Relaxed structures: Ia-3 Gd2O3(110) on F-43m ZnTe(110)

2 cells of Gd2O3(110) on 6 of ZnTe(110), with [001] along [1-1-1]; the film is strained by −1.7% and −1.7% in the plane and +1.4% along its normal. The learned potential PET-MAD placed the film on the substrate, for up to three pairs of terminations. DFT then relaxed up to 6 Å on each side of the interface, with the rest of the substrate held and the rest of the film rigid, and the same atoms of each slab alone.

The strained slab of Ia-3 Gd2O3(110) alone (80 Gd and 120 O atoms), relaxed in r2SCAN+rVV10:
200
Lattice="8.606 6.0853 0 -8.606 12.1707 0 0 0 30.72" pbc="T T F"
Gd 0.694 3.014 6.529
O -3.682 6.422 6.53
O 3.479 6.672 6.531
O -5.127 9.714 6.531
Gd 0.694 12.142 6.529
O -3.682 15.55 6.53
O 0.675 5.223 6.589
O 0.675 14.351 6.589
O 1.041 0.835 6.749
O 1.041 9.963 6.749
Gd -1.55 5.637 6.751
Gd 2.826 8.704 6.792
Gd -5.78 11.746 6.792
Gd -1.55 14.765 6.751
O -1.369 3.286 6.871
O -1.177 7.755 6.942
O -1.369 12.414 6.871
O -1.177 16.883 6.942
Gd 5.332 5.552 6.97
Gd -3.274 8.595 6.97
Gd 2.105 5.683 8.193
O 4.094 9.662 8.228
O -4.512 12.705 8.228
Gd 2.105 14.811 8.193
O 1.883 3.313 8.332
O 1.883 12.441 8.332
O 6.4 6.878 8.499
Gd -0.173 8.944 8.464
O -2.206 9.921 8.499
Gd 4.137 11.924 8.539
Gd -4.469 14.966 8.538
Gd -0.173 18.072 8.464
O 1.892 7.9 8.596
O -6.714 10.943 8.596
O -2.242 5.327 8.826
Gd 6.197 9.06 8.839
Gd -2.409 12.103 8.839
O -2.242 14.455 8.826
O 4.235 5.038 8.854
O -4.37 8.08 8.854
O 1.15 5.383 10.303
O -1.204 7.882 10.321
Gd 2.931 9.09 10.265
Gd -5.675 12.133 10.265
O 1.15 14.511 10.303
O -1.204 17.01 10.321
O 0.787 0.821 10.408
O 0.787 9.949 10.408
Gd 1.214 3.027 10.499
Gd 5.507 6.033 10.49
Gd -3.099 9.076 10.49
Gd 1.214 12.155 10.499
O -1 3.346 10.584
O 3.386 11.268 10.64
O -1 12.474 10.584
O -5.219 14.31 10.64
Gd -1.073 5.687 10.736
O 4.969 8.225 10.665
O -3.637 11.267 10.665
Gd -1.073 14.815 10.736
O 4.152 5.195 12.087
O -4.454 8.237 12.087
O 2.264 8.139 12.178
Gd -0.003 8.721 12.162
O -6.342 11.182 12.178
Gd -0.003 17.849 12.162
O -2.604 5.071 12.326
O -2.604 14.199 12.326
Gd 2.007 5.864 12.408
Gd 6.31 8.905 12.409
Gd -2.296 11.948 12.409
Gd 2.007 14.992 12.408
O 6.617 6.655 12.492
O -1.988 9.698 12.492
O 1.75 3.589 12.638
O 1.75 12.717 12.638
Gd 4.016 3.008 12.655
O -0.137 6.533 12.729
Gd 4.016 12.136 12.655
O -0.137 15.661 12.729
Gd 5.101 6.057 14.08
Gd -3.505 9.1 14.08
O -0.955 3.483 14.167
O 5.027 8.374 14.244
O 0.639 9.552 14.184
O -3.579 11.417 14.244
O -7.967 12.595 14.184
O -0.955 12.611 14.167
Gd -1.479 5.674 14.331
Gd 2.806 8.708 14.328
Gd -5.8 11.751 14.328
Gd -1.479 14.802 14.331
O 3.235 10.915 14.413
O -5.372 13.958 14.413
O 5.241 3.864 14.493
O 2.885 6.387 14.475
O -3.365 6.906 14.493
O -5.721 9.43 14.475
Gd 1.069 2.627 14.578
Gd 1.07 11.755 14.578
O -0.22 6.66 15.928
O -0.22 15.788 15.928
O 6.229 6.384 16.024
Gd 6.432 8.709 16.005
O -2.377 9.427 16.024
Gd -2.174 11.751 16.005
O 2.139 3.86 16.164
O 2.139 12.988 16.164
O -2.424 4.824 16.34
Gd -0.145 8.908 16.251
Gd 4.16 11.948 16.251
O -2.424 13.951 16.34
Gd -4.446 14.991 16.251
Gd -0.145 18.036 16.251
Gd 1.884 6.061 16.495
O 2.088 8.386 16.476
O -6.518 11.429 16.476
Gd 1.884 15.189 16.495
O -0.068 2.026 16.573
O -0.068 11.154 16.573
Gd -1.356 6.059 17.924
Gd -1.356 15.187 17.924
O 5.431 8.382 18.026
O 3.077 10.906 18.008
O -3.175 11.425 18.026
O -5.529 13.949 18.008
O 5.083 3.855 18.088
O -3.523 6.898 18.088
Gd 1.192 3.011 18.17
Gd 5.511 6.061 18.173
Gd -3.095 9.104 18.173
Gd 1.192 12.139 18.17
O 0.666 5.204 18.334
O 3.29 6.397 18.257
O -0.927 8.262 18.318
O -5.316 9.44 18.257
O 0.666 14.332 18.334
O -0.927 17.39 18.318
Gd 3.215 8.71 18.421
Gd -5.391 11.753 18.421
O -0.145 2.137 19.713
O -0.145 11.265 19.713
O -2.052 5.081 19.803
Gd 4.3 11.758 19.802
O -2.052 14.209 19.803
Gd -4.306 14.801 19.802
Gd 2.015 5.869 20.036
O 1.686 8.115 19.98
Gd 6.301 8.909 20.027
O -6.92 11.158 19.98
Gd -2.305 11.951 20.027
Gd 2.015 14.997 20.036
O 2.328 3.618 20.108
O 2.328 12.746 20.108
Gd 8.313 6.067 20.262
O 6.062 6.653 20.302
Gd -0.293 9.11 20.262
O -2.544 9.695 20.302
O 4.148 9.565 20.378
O -4.458 12.607 20.378
Gd 0.834 3.042 21.691
Gd 0.834 12.17 21.691
O 4.982 3.523 21.757
O 0.715 5.329 21.796
O 3.354 6.524 21.798
O -3.623 6.566 21.757
O -5.252 9.567 21.798
O 0.715 14.457 21.796
Gd -1.475 5.692 21.941
Gd -1.475 14.819 21.941
O -1.408 3.359 22.037
Gd 2.807 8.693 22.021
Gd -5.799 11.736 22.021
O -1.408 12.487 22.037
O 0.926 0.825 22.094
O -1.074 7.909 22.058
O 0.926 9.953 22.094
O -1.074 17.037 22.058
Gd 5.392 5.748 22.334
Gd -3.214 8.79 22.334
O 4.139 9.695 23.442
O -4.467 12.738 23.442
O 2.021 3.358 23.479
Gd 2.216 5.629 23.502
O 2.021 12.486 23.479
Gd 2.216 14.757 23.502
Gd -0.109 8.946 23.653
Gd 4.187 12.007 23.682
Gd -4.419 15.05 23.682
Gd -0.109 18.074 23.653
O 6.613 7.043 23.793
O 1.613 7.703 23.835
O -1.993 10.085 23.793
O -6.992 10.746 23.835
Gd 6.131 9.2 23.869
Gd -2.474 12.243 23.869
O -2.225 5.278 23.986
O -2.225 14.406 23.986
O 4.22 5.022 24.052
O -4.386 8.065 24.052

The interface (80 Gd, 120 O, 54 Te and 54 Zn atoms), relaxed in r2SCAN+rVV10:
308
Lattice="8.606 6.0853 0 -8.606 12.1707 0 0 0 50.4" pbc="T T F"
Te -2.155 4.4 6.57
Te 2.148 4.4 6.57
Te -6.458 10.485 6.57
Te -2.155 10.485 6.57
Te 2.148 10.485 6.57
Te -2.155 16.57 6.57
Zn -0.005 5.62 7.298
Zn 4.298 5.62 7.298
Zn -4.308 11.705 7.298
Zn -0.005 11.705 7.298
Zn 4.298 11.705 7.298
Zn -0.005 17.79 7.298
Zn -2.153 3.059 8.831
Zn 2.15 3.059 8.831
Zn -6.456 9.144 8.831
Zn -2.153 9.144 8.831
Zn 2.15 9.144 8.831
Zn -2.153 15.23 8.831
Te -0.003 1.528 8.936
Te -4.306 7.614 8.936
Te -0.003 7.614 8.936
Te 4.3 7.613 8.936
Te -4.306 13.699 8.936
Te -0.003 13.699 8.936
Te -2.151 4.547 11.039
Te 2.152 4.547 11.039
Te -6.454 10.633 11.039
Te -2.151 10.633 11.039
Te 2.152 10.633 11.039
Te -2.151 16.718 11.039
Zn 0.001 6.075 11.083
Zn 4.304 6.075 11.083
Zn -4.302 12.16 11.083
Zn 0.001 12.16 11.083
Zn 4.304 12.16 11.083
Zn 0.001 18.245 11.083
Te 0 1.521 13.205
Zn -2.151 3.043 13.205
Zn 2.152 3.043 13.205
Te -4.303 7.607 13.205
Te 0 7.607 13.205
Te 4.303 7.607 13.205
Zn -6.454 9.128 13.205
Zn -2.151 9.128 13.205
Zn 2.151 9.128 13.205
Te -4.303 13.692 13.205
Te 0 13.692 13.205
Zn -2.152 15.213 13.205
Zn 0 0 15.357
Te -2.151 4.564 15.357
Te 2.151 4.564 15.357
Te 6.454 4.564 15.357
Zn -4.303 6.085 15.357
Zn 0 6.085 15.357
Zn 4.303 6.085 15.357
Te -6.455 10.649 15.357
Te -2.152 10.649 15.357
Te 2.151 10.649 15.357
Zn -4.303 12.171 15.357
Zn 0 12.171 15.357
Te 0 1.521 17.508
Zn -2.151 3.043 17.508
Zn 2.152 3.043 17.508
Te -4.303 7.607 17.508
Te 0 7.607 17.508
Te 4.303 7.607 17.508
Zn -6.454 9.128 17.508
Zn -2.151 9.128 17.508
Zn 2.151 9.128 17.508
Te -4.303 13.692 17.508
Te 0 13.692 17.508
Zn -2.152 15.213 17.508
Te 6.472 4.632 19.593
Zn 4.256 6.06 19.624
Te -6.447 10.665 19.597
Te 2.179 10.653 19.644
Zn -4.28 12.141 19.605
Zn 0.007 12.136 19.602
Zn 0.026 0.055 19.722
Te 2.109 4.539 19.676
Te -2.151 4.561 19.656
Zn -4.278 6.119 19.715
Zn -0.007 6.108 19.67
Te -2.138 10.613 19.689
Te -4.283 13.83 21.617
Zn -6.346 9.106 21.697
Zn 6.493 9.054 21.743
Te 0.037 13.76 21.678
Zn -2.104 15.283 21.7
Te 4.278 7.584 21.783
Zn 2.164 9.17 21.817
Zn 2.046 3.015 21.857
Te -4.254 7.56 21.947
Te 0.019 7.617 21.861
Zn -2.155 9.126 21.892
Te -0.038 1.413 21.99
Zn 0.011 11.762 23.247
Zn -4.225 11.908 23.265
Zn 4.235 5.554 23.358
Zn 0.022 5.615 23.527
Te -6.398 10.698 23.729
Te -2.192 4.346 23.975
Te 2.22 10.649 23.974
Te -2.188 16.516 23.989
Te 2.132 4.31 24.126
Te -2.163 10.636 24.103
Zn -4.266 6.2 24.298
Zn -0.093 18.035 24.287
O -3.873 6.954 25.994
O -0.109 0.237 26.155
Gd 0.128 2.512 26.501
O 2.019 6.525 26.474
O -0.165 9.231 26.587
O -6.506 9.552 26.577
Gd 0.05 11.457 26.59
Gd 2.071 8.705 26.739
O 4.54 3.779 26.803
Gd -6.422 11.753 26.787
O -0.309 13.642 26.778
Gd -2.256 14.75 26.804
O -0.281 4.619 26.906
Gd -2.178 5.694 26.861
Gd -4.478 8.973 26.92
Gd 4.05 5.904 27.019
O 4.244 8.203 27.033
O -4.302 11.256 27.004
O 2.017 1.854 27.189
O 2.029 11.008 27.223
Gd 0.891 14.907 28.217
Gd 0.905 5.883 28.317
O -0.909 2.106 28.395
O -3.293 4.708 28.416
O -1.269 15.83 28.421
Gd 7.763 5.893 28.53
O -0.951 11.252 28.525
O -3.266 13.771 28.47
Gd 3.443 2.855 28.571
O -1.305 6.72 28.557
Gd -0.852 8.924 28.64
O 5.564 6.222 28.744
O -5.601 7.989 28.676
O -3.086 9.243 28.72
O -7.322 11.133 28.724
Gd 3.366 11.898 28.669
O 2.932 5.062 28.794
O 1.325 8.086 28.791
Gd 5.431 8.52 28.831
Gd -3.174 11.559 28.883
O 2.099 1.951 30.251
O 0.212 4.907 30.321
Gd -2.052 5.497 30.335
O 2.101 11.091 30.264
O 0.24 14.051 30.304
Gd -2.038 14.652 30.29
Gd -0.042 2.638 30.523
O 3.956 7.945 30.467
Gd -4.361 8.709 30.537
O -4.681 10.961 30.472
O 4.564 3.428 30.627
Gd 4.27 5.683 30.559
O -4.058 6.452 30.65
Gd -0.069 11.779 30.573
O 8.25 6.419 30.706
O -2.205 3.327 30.849
Gd 1.951 8.892 30.805
O -0.307 9.515 30.807
Gd -6.671 11.94 30.778
O -2.215 12.49 30.883
Gd 3.033 2.828 32.222
Gd 3.033 11.956 32.222
O -1.42 6.332 32.324
O 5.592 6.35 32.306
O -3.014 9.393 32.306
O -1.42 15.46 32.324
O 2.964 5.151 32.387
O -5.642 8.194 32.387
Gd 0.742 5.483 32.471
Gd 5.057 8.538 32.468
Gd -3.549 11.581 32.468
Gd 0.742 14.611 32.471
O 0.813 3.158 32.617
O 1.166 7.689 32.555
O 3.166 9.764 32.632
O -7.44 10.732 32.555
O 0.813 12.286 32.617
O -5.44 12.807 32.632
Gd 7.616 5.488 32.719
Gd -0.99 8.531 32.719
O -2.291 3.433 34.069
Gd 4.375 5.482 34.144
Gd -4.231 8.525 34.144
O -2.291 12.561 34.069
O 4.168 3.152 34.161
O 4.168 12.28 34.161
O 0.077 0.633 34.309
O 0.077 9.761 34.309
Gd -2.207 5.678 34.39
Gd 2.098 8.72 34.391
Gd -6.508 11.763 34.391
Gd -2.207 14.806 34.39
O 4.116 7.68 34.475
O -4.49 10.723 34.475
Gd -0.184 2.831 34.638
O 0.023 5.162 34.62
Gd -0.184 11.959 34.638
O 0.023 14.29 34.62
O 6.483 4.879 34.712
O -2.123 7.922 34.712
O 1.025 7.677 36.149
Gd 5.185 8.91 36.062
O -7.581 10.719 36.149
Gd -3.421 11.953 36.062
O 3.378 5.154 36.166
O -5.228 8.197 36.166
O 3.025 9.753 36.226
O -5.581 12.796 36.226
Gd 3.451 2.83 36.31
Gd 7.74 5.859 36.313
Gd -0.866 8.901 36.313
Gd 3.451 11.958 36.31
O 1.227 3.162 36.395
O 1.227 12.29 36.395
O -2.993 5.025 36.457
O 7.207 8.048 36.475
O -1.399 11.091 36.475
O -2.993 14.153 36.457
Gd 1.157 5.483 36.56
Gd 1.157 14.611 36.56
O 6.391 5 37.91
O -2.215 8.043 37.91
O 4.501 7.957 38.006
Gd 2.242 8.54 37.987
O -4.105 10.999 38.006
Gd -6.364 11.582 37.987
O -0.361 4.886 38.146
O -0.361 14.014 38.146
Gd -0.055 2.633 38.233
Gd 4.247 5.678 38.233
Gd -4.359 8.721 38.233
Gd -0.055 11.761 38.233
O 0.251 0.381 38.322
O 0.251 9.509 38.322
O 3.994 3.399 38.458
Gd -2.352 5.86 38.477
O 3.994 12.527 38.458
Gd -2.352 14.988 38.477
O 2.103 6.355 38.555
O -6.503 9.398 38.555
O 1.301 3.308 39.926
Gd 7.319 5.856 39.859
Gd -1.287 8.899 39.859
O 2.887 9.408 39.947
O 1.301 12.436 39.926
O -5.719 12.451 39.947
O -1.361 2.114 40.01
O -1.361 11.242 40.01
Gd 0.736 5.502 40.1
Gd 5.045 8.521 40.093
Gd -3.561 11.564 40.093
Gd 0.736 14.63 40.1
O -3.143 4.627 40.194
O -3.143 13.755 40.194
Gd 3.325 2.439 40.321
O 5.104 6.182 40.286
O -1.15 6.71 40.263
O -3.502 9.224 40.286
Gd 3.325 11.567 40.321
O -1.15 15.838 40.263
O -0.084 0.147 41.696
Gd 0.078 2.477 41.731
O 2.003 6.514 41.688
O -0.084 9.275 41.696
O -6.603 9.557 41.688
Gd 0.078 11.605 41.731
O 4.39 3.665 41.937
O -4.216 6.707 41.937
Gd 2.109 8.745 42.021
Gd -6.497 11.788 42.021
O -0.166 4.646 42.051
Gd -2.174 5.65 42.088
O -0.166 13.774 42.051
Gd -2.174 14.778 42.088
O 4.329 8.216 42.215
O -4.277 11.259 42.215
O 2.179 1.87 42.336
Gd 4.126 5.865 42.345
Gd -4.48 8.907 42.345
O 2.179 10.998 42.336
Gd 0.914 6.004 43.548
Gd 0.914 15.132 43.548
O -0.964 2.125 43.639
O -1.167 6.818 43.579
O -0.964 11.253 43.639
O -1.167 15.946 43.579
Gd 3.457 2.857 43.713
Gd 7.785 5.883 43.73
Gd -0.821 8.926 43.73
Gd 3.457 11.985 43.713
O 5.201 10.682 43.769
O -3.405 13.725 43.769
O 5.58 6.332 43.897
Gd 5.592 8.519 43.936
O -3.026 9.375 43.897
Gd -3.014 11.561 43.936
O 2.73 4.847 43.967
O 1.283 8.158 43.974
O -7.323 11.201 43.974
O 2.73 13.975 43.967

The strained slab of Ia-3 Gd2O3(110) alone (80 Gd and 120 O atoms), relaxed in r2SCAN+rVV10:
200
Lattice="8.606 6.0853 0 -8.606 12.1707 0 0 0 30.72" pbc="T T F"
O 2.051 6.515 6.524
O -6.555 9.558 6.524
O 8.448 6.227 6.589
O -0.158 9.27 6.589
Gd 0.074 2.346 6.681
O 4.594 3.815 6.742
O -4.012 6.858 6.742
Gd 0.074 11.474 6.681
O -0.329 4.524 6.801
O -0.329 13.652 6.802
Gd -2.25 5.637 6.937
Gd 2.079 8.676 6.887
Gd -6.527 11.719 6.887
Gd -2.25 14.765 6.937
Gd 4.073 5.915 7.09
O 4.274 8.229 7.098
Gd -4.533 8.958 7.09
O -4.332 11.272 7.098
O 2.06 1.869 7.192
O 2.06 10.997 7.192
Gd 0.875 5.793 8.283
Gd 0.875 14.921 8.283
O -3.268 4.66 8.544
O -3.268 13.787 8.544
O -0.922 2.113 8.578
Gd 3.434 2.85 8.625
O -1.282 6.67 8.562
O -0.922 11.241 8.578
Gd 3.434 11.978 8.625
O -1.282 15.798 8.562
Gd 7.741 5.854 8.683
Gd -0.865 8.897 8.683
O 2.93 5.037 8.826
O 5.537 6.216 8.838
O 1.309 8.03 8.844
O -5.676 8.08 8.826
O -3.069 9.259 8.838
O -7.297 11.073 8.845
Gd 5.429 8.513 8.956
Gd -3.177 11.556 8.956
O 2.114 1.961 10.298
O 2.114 11.089 10.298
O 0.227 4.911 10.373
Gd -2.044 5.501 10.403
O 0.227 14.039 10.373
Gd -2.044 14.629 10.403
Gd -0.039 2.64 10.638
Gd 4.243 5.676 10.637
O 3.942 7.934 10.556
Gd -4.363 8.718 10.637
O -4.664 10.977 10.556
Gd -0.039 11.768 10.638
O 4.556 3.426 10.698
O -4.051 6.469 10.698
O 8.292 6.442 10.847
O -0.314 9.485 10.847
Gd 1.951 8.901 10.869
Gd -6.655 11.944 10.869
O -2.202 3.34 10.956
O -2.202 12.468 10.956
Gd 3.039 2.828 12.3
Gd 3.039 11.956 12.3
O -1.414 6.331 12.402
O 5.598 6.349 12.384
O -3.008 9.392 12.384
O -1.414 15.459 12.402
O 2.97 5.15 12.465
Gd 0.748 5.482 12.549
O -5.636 8.193 12.465
Gd 5.063 8.537 12.546
Gd -3.543 11.58 12.546
Gd 0.748 14.61 12.549
O 1.172 7.688 12.633
O -7.434 10.731 12.633
O 0.819 3.157 12.695
O 3.172 9.764 12.71
O 0.819 12.285 12.695
O -5.434 12.806 12.71
Gd 7.622 5.487 12.797
Gd -0.984 8.53 12.797
O -2.285 3.432 14.147
O -2.285 12.56 14.147
O 4.174 3.151 14.239
Gd 4.381 5.482 14.222
Gd -4.225 8.524 14.222
O 4.174 12.279 14.239
O 0.083 0.632 14.387
O 0.083 9.76 14.387
Gd -2.201 5.677 14.468
Gd 2.104 8.719 14.469
Gd -6.502 11.762 14.469
Gd -2.201 14.805 14.468
O 4.122 7.68 14.553
O -4.484 10.722 14.553
Gd -0.178 2.831 14.716
O 0.029 5.162 14.698
Gd -0.178 11.959 14.716
O 0.029 14.29 14.698
O 6.489 4.879 14.79
O -2.117 7.921 14.79
Gd 5.191 8.91 16.141
Gd -3.415 11.952 16.141
O 3.384 5.154 16.244
O 1.031 7.676 16.227
O -5.222 8.196 16.244
O -7.575 10.719 16.227
O 3.031 9.752 16.305
O -5.575 12.795 16.305
Gd 3.458 2.829 16.388
Gd 7.747 5.858 16.392
Gd -0.859 8.9 16.392
Gd 3.458 11.957 16.388
O 1.233 3.161 16.474
O -2.987 5.024 16.535
O 1.233 12.289 16.474
O -2.987 14.152 16.535
Gd 1.163 5.482 16.638
O 7.213 8.047 16.553
O -1.393 11.09 16.553
Gd 1.163 14.61 16.638
O 6.397 5 17.988
O -2.209 8.042 17.988
O 4.508 7.956 18.084
Gd 2.248 8.539 18.065
O -4.099 10.998 18.084
Gd -6.358 11.582 18.065
O -0.355 4.885 18.224
O -0.355 14.013 18.224
Gd -0.049 2.632 18.311
Gd 4.253 5.678 18.311
Gd -4.353 8.72 18.311
Gd -0.049 11.761 18.311
O 0.257 0.38 18.4
O 0.257 9.508 18.4
O 4 3.399 18.536
O 4 12.527 18.536
Gd -2.346 5.859 18.555
O 2.109 6.355 18.634
O -6.497 9.397 18.634
Gd -2.346 14.987 18.555
Gd 7.325 5.855 19.937
Gd -1.281 8.898 19.937
O 1.307 3.307 20.005
O 2.894 9.408 20.025
O 1.307 12.435 20.005
O -5.713 12.45 20.025
O -1.355 2.113 20.088
O -1.355 11.241 20.088
Gd 0.742 5.501 20.178
Gd 5.051 8.521 20.171
Gd -3.555 11.563 20.171
Gd 0.742 14.629 20.178
O -3.137 4.626 20.272
O -1.144 6.709 20.341
O -3.137 13.754 20.272
O -1.144 15.837 20.341
Gd 3.331 2.438 20.399
O 5.11 6.181 20.364
O -3.496 9.224 20.364
Gd 3.331 11.566 20.399
O -0.078 0.146 21.774
Gd 0.085 2.476 21.809
O 2.009 6.513 21.766
O -0.078 9.274 21.774
O -6.597 9.556 21.766
Gd 0.085 11.604 21.809
O 4.396 3.664 22.015
O -4.21 6.707 22.015
O -0.16 4.646 22.129
Gd 2.115 8.745 22.099
Gd -6.491 11.787 22.099
O -0.16 13.774 22.129
Gd -2.168 5.649 22.166
Gd -2.168 14.777 22.166
O 4.335 8.215 22.293
O -4.271 11.258 22.293
O 2.185 1.87 22.414
Gd 4.132 5.864 22.424
Gd -4.474 8.907 22.424
O 2.185 10.998 22.414
Gd 0.92 6.003 23.626
Gd 0.92 15.131 23.626
O -0.958 2.125 23.717
O -1.161 6.817 23.657
O -0.958 11.252 23.717
O -1.161 15.945 23.657
Gd 3.463 2.856 23.791
Gd 7.791 5.883 23.808
Gd -0.815 8.925 23.808
O 5.207 10.681 23.847
Gd 3.463 11.984 23.791
O -3.399 13.724 23.847
O 2.736 4.846 24.045
O 5.586 6.331 23.975
Gd 5.598 8.518 24.014
O -3.02 9.374 23.975
Gd -3.008 11.561 24.014
O 2.736 13.975 24.045
O 1.289 8.158 24.052
O -7.317 11.2 24.052
